Relaxed surfaces of FeSeS (P21/c)

Miller indices refer to the conventional cell with roughly a = 5.8 Å, b = 5.6 Å, c = 5.8 Å, beta = 106.0°. A slab's termination, or an adsorbate's site, needn't be the most stable one. Unless it was free, the lattice is the bulk crystal's, which may come from another functional.

A (100) slab (8 Fe, 8 S and 8 Se atoms), relaxed in r2SCAN+rVV10:
24
Lattice="5.5642 0 0 0 5.757 0 0 0 23.5684" pbc="T T F"
Se 0.705 1.2 7.097
Se 2.077 4.079 7.097
Fe 2.764 0.388 7.858
Fe 0.018 3.267 7.858
S 3.506 2.506 8.166
S 4.841 5.385 8.166
S 2.051 0.29 9.82
S 0.731 3.168 9.82
Fe 2.717 2.325 10.335
Fe 0.065 5.203 10.335
Se 4.847 1.595 10.964
Se 3.499 4.473 10.964
Se 2.065 2.287 12.604
Se 0.717 5.166 12.604
Fe 5.499 1.557 13.233
Fe 2.847 4.436 13.233
S 3.513 0.714 13.749
S 4.833 3.593 13.749
S 0.724 1.376 15.402
S 2.059 4.254 15.402
Fe 2.8 0.616 15.711
Fe 5.546 3.494 15.711
Se 3.487 2.682 16.472
Se 4.859 5.56 16.472

A (001) slab (8 Fe, 8 S and 8 Se atoms), relaxed in r2SCAN+rVV10:
24
Lattice="5.5642 0 0 0 5.7644 0 0 0 23.6171" pbc="T T F"
Se 4.845 4.598 7.104
S 3.519 1.694 7.193
Fe 2.81 5.504 7.77
Fe 5.449 2.486 7.861
S 0.727 0.415 8.162
Se 2.062 3.274 8.162
S 4.841 2.594 9.869
Se 3.501 5.512 9.883
Fe 0.035 0.607 10.393
Fe 2.836 3.356 10.463
S 2.065 1.328 11.007
Se 0.714 4.161 10.999
Se 4.85 0.587 12.619
S 3.499 3.42 12.61
Fe 2.728 1.391 13.154
Fe 5.529 4.141 13.224
S 0.723 2.153 13.748
Se 2.063 4.999 13.734
Se 3.502 1.473 15.455
S 4.838 4.332 15.455
Fe 0.115 2.261 15.756
Fe 2.754 5.008 15.847
S 2.046 3.054 16.424
Se 0.719 0.149 16.513

A (12-1) slab (20 Fe, 20 S and 20 Se atoms), relaxed in r2SCAN+rVV10:
60
Lattice="6.9374 0 0 0.0123 10.7506 0 0 0 26.1002" pbc="T T F"
Se 3.645 1.663 7.609
Se 3.492 4.449 8.037
S 0.035 4.575 8.114
Se 1.805 7.116 8.054
S 5.137 7.089 8.171
S 0.052 1.358 8.313
Fe 5.571 2.96 8.316
Se 5.22 9.379 8.338
Fe 1.46 2.992 8.416
S 1.662 9.359 8.463
Fe 3.357 10.544 8.764
Fe 6.883 6.3 9.444
Fe 3.529 6.332 9.554
Se 0.002 0.468 10.532
S 1.702 3.122 10.541
Se 5.233 3.15 10.507
Fe 1.824 9.663 10.647
S 3.463 0.426 10.721
Fe 5.122 9.688 10.733
Se 1.727 5.514 10.772
S 5.218 5.55 10.753
S 3.486 8.156 10.784
Se 6.929 8.167 10.791
Fe 3.402 2.298 11.792
Fe 0.066 2.4 11.872
Fe 5.271 5.754 12.995
Se 3.477 7.282 12.98
S 6.927 7.254 12.991
S 5.202 9.908 12.966
Se 1.732 9.957 12.956
S 1.735 1.612 13.134
Se 5.206 1.562 13.144
Se 3.461 4.237 13.12
S 0.011 4.266 13.11
Fe 1.666 5.766 13.105
Fe 6.872 9.12 14.228
Fe 3.536 9.222 14.308
Se 0.009 3.353 15.309
S 3.452 3.363 15.316
S 1.72 5.97 15.347
Se 5.211 6.006 15.329
S 3.463 0.343 15.379
Fe 1.816 1.831 15.368
Fe 5.113 1.856 15.453
Se 6.923 0.301 15.569
Se 1.705 8.37 15.593
S 5.235 8.398 15.56
Fe 3.409 5.187 16.546
Fe 0.055 5.22 16.656
Fe 3.581 0.976 17.337
S 5.275 2.16 17.637
Fe 5.478 8.527 17.684
Se 1.718 2.141 17.762
Fe 1.366 8.56 17.784
S 6.885 10.161 17.787
S 1.801 4.43 17.929
Se 5.133 4.404 18.046
S 6.903 6.945 17.986
Se 3.445 7.071 18.063
Se 3.293 9.857 18.491
